Relaxed structures from a DFT study of an O vacancy near the interface of orthorhombic Hf0.5Zr0.5O2(100) on amorphous SiO2

They can include metastable forms and reference structures, such as a clean host or a free molecule. Learned potentials proposed many of the starting structures, and made any amorphous part.

A reaction's end (HHf25O173Si37Zr25, net moment 1 μB), relaxed in r2SCAN:
261
Lattice="11.3069 0 0 0.0483 11.343 0 0 0 25.8547" pbc="T T T"
O 11.177 10.259 0.022
O 2.892 5.99 0.147
O 6.724 1.053 0.156
O 4.962 7.638 0.228
O 7.279 8.834 0.25
O 9.303 1.856 0.264
O 0.369 6.768 0.281
O 2.439 10.89 0.348
O 4.889 4.107 0.388
Zr 9.118 4.1 0.933
Zr 2.413 1.824 0.964
Hf 1.106 4.973 0.969
Hf 3.553 9.267 1.027
Zr 11.291 8.586 1.168
Hf 5.909 2.763 1.349
Zr 4.645 5.822 1.297
Zr 6.826 10.681 1.275
Hf 10.457 0.596 1.436
Hf 8.237 7.373 1.372
O 8.792 10.727 1.738
O 4.248 1.587 1.778
O 10.918 3.668 1.825
O 6.604 6.177 1.838
O 1.861 8.427 1.855
O 7.681 3.306 2.418
O 5.307 10.069 2.398
O 0.926 1.073 2.464
O 2.02 3.387 2.458
O 9.904 7.912 2.534
O 3.175 5.566 2.641
O 8.899 5.59 2.568
O 4.156 7.895 2.646
O 6.476 1.008 2.743
O 11.033 10.216 2.677
O 0.687 6.119 2.92
O 5.276 4.033 2.99
O 7.479 8.655 2.952
O 2.998 10.721 3.027
O 9.775 1.606 3.104
Zr 4.584 0.496 3.62
Zr 0.25 2.84 3.623
Zr 7.058 5.106 3.641
Zr 2.418 7.321 3.613
Zr 9.259 9.684 3.712
Hf 7.938 1.801 4.018
Hf 3.419 4.069 4.018
Hf 10.296 6.291 4.008
Hf 5.645 8.579 3.953
Hf 1.246 10.872 3.982
O 3.49 1.98 4.46
O 10.322 4.232 4.512
O 5.81 6.518 4.452
O 1.233 8.78 4.486
O 8.081 11.086 4.519
O 0.496 1.272 5.038
O 9.563 8.079 5.044
O 5.056 10.326 5.029
O 7.284 3.547 5.054
O 2.743 5.805 5.115
O 1.67 3.546 5.24
O 8.459 5.821 5.212
O 6.174 1.286 5.339
O 3.933 8.075 5.254
O 10.703 10.372 5.271
O 4.674 4.244 5.716
O 0.175 6.51 5.712
O 6.953 8.799 5.666
O 2.463 11.072 5.718
O 9.157 2.006 5.756
Zr 2.296 1.793 6.295
Zr 9.094 4.074 6.301
Zr 4.562 6.338 6.282
Zr 0.064 8.622 6.271
Zr 6.841 10.879 6.292
Hf 10.356 0.624 6.615
Hf 8.112 7.417 6.588
Hf 3.641 9.67 6.614
Hf 5.846 2.87 6.668
Hf 1.353 5.127 6.662
O 6.419 6.223 7.102
O 1.917 8.545 7.123
O 4.124 1.731 7.19
O 10.937 3.967 7.166
O 8.669 10.828 7.169
O 0.814 1.125 7.615
O 9.878 7.95 7.639
O 7.609 3.428 7.724
O 3.133 5.652 7.697
O 5.391 10.229 7.664
O 8.769 5.684 7.843
O 11.026 10.213 7.833
O 4.267 7.975 7.865
O 6.511 1.155 7.992
O 1.978 3.389 7.953
O 0.737 6.262 8.345
O 7.498 8.557 8.324
O 9.748 1.75 8.426
O 5.22 3.947 8.429
O 3.047 10.808 8.38
Zr 6.925 5.221 8.921
Zr 2.492 7.43 8.888
Zr 9.2 9.741 8.893
Zr 4.726 0.64 8.979
Zr 0.159 2.885 8.965
Hf 10.194 6.427 9.184
Hf 1.201 10.831 9.158
Hf 5.687 8.706 9.295
Hf 7.914 1.929 9.361
Hf 3.408 4.039 9.364
O 5.675 6.609 9.686
O 1.192 8.77 9.652
O 10.293 4.362 9.827
O 3.501 1.967 10
O 8.258 11.278 9.967
O 0.596 1.215 10.138
O 9.591 8.16 10.238
O 2.706 5.825 10.27
O 5.135 10.463 10.269
O 7.28 3.708 10.424
O 8.391 5.987 10.402
O 10.692 10.386 10.371
O 3.875 8.207 10.552
O 6.168 1.462 10.655
O 1.579 3.547 10.654
O 7.009 8.958 10.943
O 11.29 6.551 11.029
O 9.15 2.215 11.149
O 4.642 4.3 11.066
O 2.237 10.844 11.135
Zr 2.148 1.566 11.543
Zr 9.025 4.29 11.503
Zr 4.434 6.408 11.467
Zr 0.123 8.675 11.458
Hf 9.994 0.428 11.679
Zr 6.729 10.968 11.7
Hf 8.226 7.573 11.842
Hf 1.205 5.27 11.879
Hf 5.887 3.053 12.138
O 6.372 6.395 12.163
O 1.819 8.232 12.296
Hf 3.341 9.517 12.312
O 10.833 4 12.551
O 8.46 11.126 12.599
O 0.241 1.497 12.657
O 2.982 5.818 12.858
O 9.871 8.214 12.899
O 3.454 1.001 12.979
O 8.768 5.83 12.995
O 10.979 10.349 12.952
O 5.15 10.394 13.103
O 6.066 1.278 13.174
O 7.439 3.825 13.248
O 4.602 7.755 13.201
O 1.851 3.293 13.31
Si 0.236 2.884 13.47
O 7.278 8.316 13.534
O 4.503 3.437 13.593
Si 6.099 7.26 13.581
Si 4.769 0.505 13.804
O 0.77 5.875 13.797
Si 10.322 9.314 14.03
Si 7.813 5.174 14.156
O 2.684 9.88 14.172
Si 2.249 6.141 14.348
Si 3.135 3.524 14.408
O 6.492 6.046 14.63
O 0.285 8.743 14.837
O 10.962 2.7 14.924
O 9.197 9.669 15.139
O 2.861 4.902 15.204
O 2.513 7.464 15.213
Si 1.857 8.954 15.19
O 4.706 0.645 15.432
O 2.822 2.352 15.486
O 8.722 4.996 15.477
O 0.372 0.367 16.03
Si 11.073 1.839 16.297
Si 4.053 1.814 16.381
O 9.46 7.406 16.438
O 5.034 3.118 16.518
Si 9.203 9.002 16.634
Si 9.451 5.812 16.685
O 1.781 9.59 16.699
O 9.581 1.61 16.848
O 10.931 5.194 16.94
Si 0.553 10.536 17.166
O 0.61 2.755 17.326
O 7.471 2.953 17.325
O 7.79 9.204 17.447
O 10.457 9.717 17.402
Si 6.024 3.527 17.728
O 3.608 1.417 17.895
Si 8.566 2.007 18.047
Si 0.028 4.078 18.066
O 6.133 5.106 18.078
O 8.7 5.511 18.076
O 0.829 0.006 18.532
O 7.873 0.635 18.617
H 10.151 3.661 18.837
Si 7.37 5.755 18.931
Si 7.108 8.89 18.912
O 5.517 2.743 19.044
O 1.138 4.609 19.095
O 7.262 7.322 19.182
O 5.518 9.143 19.245
Si 4.194 1.872 19.359
O 1.538 7.104 19.722
O 7.931 9.764 20.006
Si 0.297 11.031 20.006
Si 8.45 11.29 19.993
O 9.995 0.008 20.06
O 4.635 0.555 20.158
O 0.548 9.466 20.208
Si 1.423 5.604 20.31
O 3.267 2.718 20.414
O 7.513 5.033 20.362
O 3.145 8.995 20.568
Si 1.641 8.402 20.68
Si 4.764 8.923 20.687
O 2.826 5.225 20.99
O 0.96 0.562 21.146
O 7.879 0.795 21.246
O 5.179 4.252 21.253
O 5.204 7.519 21.371
Si 3.636 3.928 21.47
O 0.322 5.602 21.518
Si 6.679 4.599 21.673
Si 4.689 0.241 21.752
O 5.222 10.05 21.769
O 7.393 3.268 22.238
O 1.143 7.992 22.172
O 3.246 0.411 22.399
Si 7.247 1.675 22.413
O 5.694 1.238 22.538
Si 1.679 0.698 22.574
O 6.574 5.79 22.77
Si 0.52 6.612 22.789
Si 5.512 7.014 22.883
O 3.404 3.683 23.06
O 1.406 2.171 23.184
O 10.453 6.697 23.636
O 4.152 6.627 23.654
O 1.191 10.948 23.658
O 8.073 1.353 23.774
O 1.667 6.152 23.818
O 6.214 8.199 23.756
Si 2.536 2.862 24.159
Si 2.864 6.903 24.637
O 3.321 1.725 24.979
O 2.694 8.44 25.12
Si 10.219 6.413 25.238
Si 7.922 1.879 25.271
Si 5.898 8.663 25.252
Si 1.125 11.096 25.251
O 1.894 3.578 25.521
O 10.707 4.773 25.526
O 7.441 3.387 25.621
O 5.218 10.089 25.621
O 0.589 1.218 25.791
O 8.658 5.874 25.789
O 9.7 7.958 25.818

A reaction's end (HHf25O173Si37Zr25, net moment 1 μB), relaxed in r2SCAN:
261
Lattice="11.3069 0 0 0.0483 11.343 0 0 0 25.8547" pbc="T T T"
O 9.677 8.016 0.024
O 11.189 10.288 0.039
O 2.866 6.025 0.14
O 6.723 1.094 0.154
O 4.935 7.664 0.22
O 9.3 1.91 0.284
O 0.336 6.801 0.315
O 7.258 8.854 0.262
O 4.856 4.125 0.405
O 2.45 10.945 0.373
Zr 2.422 1.867 0.938
Hf 1.088 4.99 0.929
Zr 9.107 4.148 0.954
Hf 3.558 9.323 1.057
Zr 11.296 8.625 1.198
Zr 4.638 5.858 1.287
Zr 6.834 10.717 1.263
Hf 10.464 0.634 1.433
Hf 5.907 2.8 1.366
Hf 8.227 7.42 1.414
O 8.797 10.762 1.735
O 4.25 1.607 1.765
O 10.917 3.709 1.819
O 6.589 6.212 1.855
O 1.867 8.464 1.875
O 7.691 3.342 2.435
O 2.03 3.439 2.424
O 5.322 10.107 2.393
O 0.942 1.113 2.453
O 8.895 5.633 2.588
O 9.915 7.948 2.569
O 6.485 1.046 2.741
O 3.211 5.61 2.662
O 4.165 7.941 2.655
O 11.039 10.261 2.687
O 0.705 6.148 2.931
O 5.29 4.045 3.007
O 7.487 8.696 2.971
O 3.014 10.74 3.025
O 9.79 1.642 3.107
Zr 4.598 0.531 3.617
Zr 0.268 2.878 3.614
Zr 2.427 7.354 3.621
Zr 7.061 5.139 3.657
Zr 9.275 9.721 3.729
Hf 7.952 1.839 4.021
Hf 3.432 4.105 4.021
Hf 10.314 6.324 4.019
Hf 5.652 8.616 3.961
Hf 1.261 10.91 3.982
O 3.494 2.012 4.446
O 10.336 4.262 4.511
O 5.824 6.556 4.467
O 1.245 8.819 4.494
O 8.095 11.127 4.521
O 0.513 1.31 5.031
O 5.072 10.364 5.027
O 7.3 3.583 5.066
O 2.76 5.841 5.127
O 9.577 8.118 5.063
O 1.683 3.583 5.231
O 8.477 5.854 5.224
O 6.186 1.323 5.334
O 3.947 8.11 5.262
O 10.721 10.411 5.275
O 4.689 4.276 5.716
O 0.193 6.545 5.719
O 6.967 8.835 5.674
O 2.482 11.108 5.715
O 9.172 2.04 5.76
Zr 2.316 1.829 6.29
Zr 9.117 4.109 6.306
Zr 4.583 6.374 6.288
Zr 0.084 8.658 6.278
Zr 6.863 10.918 6.291
Hf 10.376 0.661 6.616
Hf 8.131 7.454 6.596
Hf 3.661 9.708 6.615
Hf 5.87 2.907 6.667
Hf 1.375 5.162 6.665
O 6.44 6.253 7.108
O 1.939 8.583 7.129
O 4.149 1.762 7.182
O 10.961 4.001 7.167
O 8.692 10.857 7.17
O 0.838 1.157 7.605
O 9.903 7.982 7.648
O 7.637 3.462 7.73
O 3.159 5.684 7.705
O 5.414 10.264 7.659
O 11.05 10.246 7.834
O 2.005 3.421 7.944
O 8.79 5.719 7.853
O 4.292 8.01 7.867
O 6.545 1.188 7.98
O 0.764 6.294 8.349
O 7.523 8.592 8.328
O 9.778 1.779 8.431
O 5.249 3.978 8.429
O 3.075 10.844 8.38
Zr 6.952 5.252 8.925
Zr 2.519 7.468 8.89
Zr 9.228 9.771 8.895
Zr 4.763 0.674 8.969
Zr 0.189 2.918 8.965
Hf 10.221 6.456 9.19
Hf 1.23 10.86 9.153
Hf 5.712 8.74 9.296
Hf 7.944 1.964 9.36
Hf 3.433 4.077 9.359
O 5.704 6.643 9.687
O 1.218 8.802 9.653
O 10.315 4.389 9.828
O 3.542 2.002 9.994
O 8.29 11.311 9.969
O 0.646 1.246 10.122
O 9.617 8.191 10.241
O 2.737 5.864 10.27
O 5.178 10.499 10.257
O 7.314 3.74 10.428
O 8.423 6.014 10.421
O 10.723 10.42 10.373
O 6.199 1.495 10.633
O 1.615 3.583 10.641
O 3.902 8.247 10.555
O 7.038 8.982 10.946
O 11.325 6.584 11.026
O 4.669 4.335 11.06
O 2.273 10.866 11.141
O 9.178 2.244 11.159
Zr 2.203 1.583 11.529
Zr 9.058 4.319 11.519
Zr 4.465 6.448 11.462
Zr 0.152 8.706 11.456
Hf 10.022 0.454 11.684
Zr 6.764 10.997 11.686
Hf 8.252 7.598 11.85
Hf 1.252 5.311 11.868
Hf 5.921 3.085 12.116
O 6.397 6.428 12.165
O 1.844 8.261 12.308
Hf 3.363 9.545 12.35
O 10.893 4.031 12.523
O 0.297 1.519 12.624
O 8.492 11.142 12.598
O 3.024 5.857 12.857
O 9.911 8.221 12.888
O 3.496 1.017 12.987
O 8.79 5.849 13.032
O 11 10.369 12.962
O 6.113 1.303 13.14
O 5.192 10.419 13.103
O 7.457 3.852 13.244
O 4.625 7.8 13.198
O 1.937 3.309 13.282
Si 0.321 2.915 13.418
O 7.306 8.339 13.54
O 4.568 3.462 13.597
Si 6.117 7.295 13.581
Si 4.827 0.537 13.795
O 0.813 5.886 13.796
Si 10.349 9.316 14.027
Si 7.804 5.194 14.171
O 2.706 9.898 14.214
Si 2.289 6.164 14.35
Si 3.199 3.549 14.407
O 6.481 6.075 14.627
O 0.306 8.748 14.843
O 11.113 2.732 14.883
O 9.194 9.617 15.117
O 2.916 4.927 15.195
O 2.538 7.481 15.23
Si 1.871 8.966 15.224
O 4.809 0.689 15.42
O 2.932 2.398 15.518
O 8.639 4.989 15.537
O 0.354 0.279 15.954
Si 11.09 1.768 16.176
Si 4.179 1.852 16.39
O 9.518 1.615 16.529
O 9.476 7.349 16.456
O 5.178 3.137 16.582
Si 9.175 8.943 16.605
O 1.754 9.575 16.747
Si 9.4 5.766 16.755
O 10.797 4.989 17.025
Si 0.489 10.507 17.158
O 0.541 2.611 17.338
O 7.734 9.142 17.371
O 10.402 9.677 17.389
O 7.606 3.109 17.481
Si 6.119 3.581 17.825
O 3.746 1.388 17.889
Si 8.949 2.327 17.883
Si 10.887 3.717 18.073
O 6.144 5.171 18.196
O 8.699 5.547 18.198
O 0.624 0.055 18.506
O 8.52 1.089 18.828
Si 7.055 8.922 18.854
O 5.614 2.737 19.11
Si 7.377 5.831 19.063
O 5.437 8.952 19.148
O 7.408 7.416 19.308
Si 4.313 1.813 19.366
O 0.28 4.188 19.445
O 1.078 6.747 19.649
O 7.67 10.083 19.789
O 0.797 9.337 19.885
Si 8.541 0.039 20.038
Si 0.323 10.856 19.993
O 4.77 0.487 20.145
O 10.072 10.871 20.328
O 3.329 2.595 20.401
Si 0.949 5.301 20.379
O 3.123 8.329 20.354
O 7.455 5.079 20.489
Si 1.536 8.067 20.481
Si 4.689 8.628 20.572
O 2.448 4.951 20.835
O 0.997 0.385 21.127
O 4.979 4.481 21.147
O 8.034 0.839 21.319
O 5.341 7.364 21.35
H 10.16 2.708 21.363
Si 3.509 3.894 21.389
Si 4.675 0.059 21.709
Si 6.489 4.591 21.695
O 0.082 5.46 21.74
O 4.909 9.812 21.657
O 0.972 7.91 21.999
O 7.015 3.159 22.192
O 3.266 0.414 22.356
Si 7.201 1.586 22.441
Si 1.694 0.636 22.55
O 5.784 0.832 22.593
Si 0.402 6.625 22.825
O 6.454 5.666 22.914
Si 5.493 6.978 22.919
O 3.356 3.687 22.998
O 1.392 2.125 23.118
O 4.069 6.72 23.626
O 10.37 6.823 23.698
O 1.233 10.92 23.677
O 8.089 1.455 23.79
O 1.596 6.262 23.836
O 6.209 8.18 23.763
Si 2.492 2.861 24.104
Si 2.814 6.976 24.652
O 3.3 1.752 24.942
O 2.652 8.502 25.159
Si 7.92 1.939 25.292
Si 10.178 6.474 25.282
Si 5.886 8.681 25.25
Si 1.14 11.115 25.262
O 1.854 3.606 25.453
O 10.674 4.823 25.515
O 5.212 10.112 25.611
O 7.426 3.439 25.655
O 0.59 1.244 25.775
O 8.632 5.926 25.825

A reaction's end (HHf25O173Si37Zr25, net moment 1 μB), relaxed in r2SCAN:
261
Lattice="11.3069 0 0 0.0483 11.343 0 0 0 25.8547" pbc="T T T"
O 11.183 10.27 0.023
O 2.895 6.001 0.146
O 6.729 1.066 0.155
O 4.966 7.648 0.228
O 9.307 1.87 0.265
O 0.371 6.78 0.285
O 7.283 8.845 0.25
O 2.445 10.903 0.348
O 4.891 4.118 0.389
Zr 9.122 4.114 0.935
Zr 2.418 1.836 0.96
Hf 1.111 4.982 0.964
Hf 3.559 9.279 1.026
Zr 11.295 8.599 1.173
Zr 4.649 5.833 1.297
Zr 6.83 10.692 1.273
Hf 10.462 0.608 1.435
Hf 5.912 2.775 1.35
Hf 8.24 7.387 1.377
O 8.796 10.739 1.737
O 4.252 1.598 1.777
O 10.923 3.68 1.823
O 6.607 6.188 1.84
O 1.867 8.439 1.855
O 7.685 3.317 2.419
O 5.311 10.08 2.395
O 0.931 1.085 2.462
O 2.025 3.4 2.454
O 9.909 7.924 2.539
O 3.18 5.578 2.642
O 8.903 5.603 2.57
O 4.161 7.906 2.645
O 6.48 1.019 2.742
O 11.036 10.229 2.678
O 0.692 6.131 2.921
O 5.28 4.043 2.99
O 7.483 8.668 2.953
O 3.003 10.732 3.027
O 9.78 1.618 3.104
Zr 4.589 0.508 3.619
Zr 0.255 2.852 3.621
Zr 7.062 5.117 3.643
Zr 2.423 7.333 3.612
Zr 9.263 9.696 3.714
Hf 7.943 1.813 4.018
Hf 3.423 4.08 4.018
Hf 10.301 6.302 4.01
Hf 5.649 8.591 3.952
Hf 1.251 10.884 3.981
O 3.493 1.991 4.459
O 10.327 4.242 4.512
O 5.815 6.53 4.453
O 1.236 8.792 4.486
O 8.085 11.099 4.519
O 0.5 1.284 5.037
O 9.567 8.091 5.046
O 5.06 10.338 5.028
O 7.288 3.558 5.055
O 2.748 5.817 5.115
O 1.674 3.558 5.239
O 8.464 5.832 5.214
O 6.177 1.298 5.338
O 3.937 8.086 5.254
O 10.708 10.384 5.271
O 4.679 4.255 5.715
O 0.18 6.522 5.713
O 6.957 8.811 5.666
O 2.467 11.084 5.718
O 9.161 2.017 5.757
Zr 2.3 1.804 6.294
Zr 9.099 4.086 6.302
Zr 4.566 6.35 6.282
Zr 0.069 8.633 6.271
Zr 6.845 10.891 6.291
Hf 10.361 0.635 6.615
Hf 8.116 7.428 6.589
Hf 3.645 9.681 6.614
Hf 5.85 2.882 6.667
Hf 1.358 5.138 6.662
O 6.423 6.234 7.103
O 1.921 8.556 7.124
O 4.129 1.742 7.189
O 10.942 3.978 7.167
O 8.674 10.839 7.169
O 0.818 1.135 7.613
O 9.883 7.961 7.64
O 7.614 3.44 7.724
O 3.138 5.663 7.697
O 5.395 10.24 7.662
O 8.774 5.695 7.844
O 11.031 10.223 7.832
O 4.272 7.986 7.865
O 6.516 1.166 7.99
O 1.982 3.4 7.954
O 0.742 6.273 8.346
O 7.502 8.568 8.324
O 9.753 1.761 8.427
O 5.224 3.957 8.429
O 3.052 10.819 8.38
Zr 6.929 5.232 8.921
Zr 2.496 7.441 8.888
Zr 9.206 9.751 8.892
Zr 4.731 0.652 8.978
Zr 0.163 2.895 8.965
Hf 10.199 6.437 9.185
Hf 1.207 10.84 9.157
Hf 5.691 8.716 9.295
Hf 7.918 1.941 9.36
Hf 3.412 4.049 9.365
O 5.678 6.619 9.686
O 1.196 8.78 9.652
O 10.298 4.372 9.829
O 3.506 1.977 10.001
O 8.265 11.289 9.967
O 0.602 1.224 10.136
O 9.595 8.17 10.238
O 2.709 5.835 10.271
O 5.142 10.474 10.265
O 7.284 3.72 10.425
O 8.395 5.998 10.404
O 10.697 10.396 10.369
O 3.879 8.218 10.553
O 6.173 1.473 10.652
O 1.585 3.556 10.658
O 7.013 8.968 10.942
O 11.293 6.561 11.031
O 9.153 2.226 11.149
O 4.648 4.312 11.065
O 2.241 10.852 11.135
Zr 2.152 1.575 11.545
Zr 9.029 4.301 11.504
Zr 4.437 6.418 11.468
Zr 0.127 8.685 11.457
Hf 9.997 0.438 11.675
Zr 6.735 10.978 11.696
Hf 8.23 7.584 11.843
Hf 1.207 5.279 11.88
Hf 5.892 3.064 12.136
O 6.375 6.406 12.163
O 1.822 8.24 12.297
Hf 3.343 9.525 12.315
O 10.836 4.009 12.552
O 8.465 11.134 12.598
O 0.245 1.505 12.651
O 2.984 5.825 12.859
O 9.874 8.226 12.899
O 10.986 10.359 12.948
O 3.457 1.007 12.982
O 8.772 5.84 12.997
O 5.156 10.401 13.098
O 6.07 1.287 13.169
O 7.443 3.836 13.25
O 4.604 7.764 13.203
O 1.849 3.296 13.323
Si 0.233 2.888 13.47
O 7.281 8.325 13.536
O 4.506 3.447 13.588
Si 6.101 7.27 13.581
Si 4.776 0.511 13.8
O 0.773 5.883 13.797
Si 10.326 9.329 14.027
Si 7.816 5.185 14.158
O 2.687 9.886 14.175
Si 2.251 6.149 14.35
Si 3.141 3.533 14.409
O 6.494 6.056 14.629
O 0.286 8.755 14.839
O 10.933 2.688 14.914
O 9.2 9.694 15.132
O 2.868 4.91 15.205
O 2.514 7.472 15.214
Si 1.859 8.961 15.193
O 4.722 0.645 15.428
O 2.849 2.363 15.493
O 8.72 5.01 15.484
O 0.393 0.375 16.02
Si 11.089 1.843 16.294
Si 4.083 1.819 16.378
O 9.431 7.43 16.433
O 5.084 3.11 16.512
Si 9.197 9.028 16.628
Si 9.473 5.837 16.672
O 1.783 9.594 16.704
O 9.623 1.589 16.898
O 10.986 5.271 16.873
Si 0.557 10.547 17.162
O 0.642 2.788 17.286
O 7.518 2.956 17.36
O 7.787 9.24 17.442
O 10.458 9.732 17.395
Si 6.063 3.526 17.728
O 3.638 1.423 17.892
Si 11.293 4.105 18.002
Si 8.594 1.996 18.067
O 6.183 5.109 18.057
O 8.766 5.502 18.089
O 0.824 0.025 18.526
O 7.889 0.645 18.638
Si 7.415 5.755 18.92
Si 7.113 8.892 18.902
O 5.54 2.757 19.048
O 1.044 4.582 19.122
O 7.298 7.325 19.148
H 9.242 2.664 19.203
O 5.522 9.125 19.236
Si 4.22 1.878 19.357
O 1.502 7.085 19.715
O 7.925 9.758 20.011
Si 0.301 11.032 20.001
Si 8.452 11.28 20.005
O 10.046 11.334 20.068
O 4.661 0.559 20.154
O 0.566 9.468 20.185
Si 1.373 5.59 20.316
O 3.287 2.716 20.409
O 7.526 5.046 20.361
O 3.15 8.959 20.546
Si 1.637 8.388 20.664
Si 4.767 8.905 20.677
O 2.785 5.208 20.975
O 0.958 0.563 21.146
O 5.167 4.301 21.233
O 7.886 0.785 21.26
O 5.221 7.51 21.368
Si 3.632 3.938 21.459
O 0.293 5.606 21.539
Si 4.693 0.233 21.745
Si 6.675 4.61 21.661
O 5.212 10.038 21.758
O 7.368 3.265 22.214
O 1.139 7.998 22.161
O 3.246 0.407 22.384
Si 7.243 1.674 22.414
O 5.696 1.222 22.545
Si 1.683 0.702 22.569
O 6.582 5.788 22.775
Si 0.515 6.627 22.796
Si 5.52 7.014 22.885
O 3.415 3.69 23.051
O 1.416 2.178 23.176
O 10.451 6.723 23.646
O 4.156 6.634 23.653
O 1.195 10.957 23.658
O 8.077 1.374 23.774
O 1.668 6.169 23.819
O 6.22 8.202 23.756
Si 2.543 2.872 24.152
Si 2.868 6.915 24.636
O 3.327 1.735 24.975
O 2.701 8.451 25.118
Si 10.221 6.428 25.245
Si 7.926 1.895 25.273
Si 5.903 8.672 25.25
Si 1.13 11.107 25.251
O 1.899 3.59 25.513
O 10.709 4.787 25.525
O 7.444 3.401 25.625
O 5.223 10.098 25.617
O 0.593 1.23 25.789
O 8.661 5.888 25.793
O 9.703 7.972 25.826
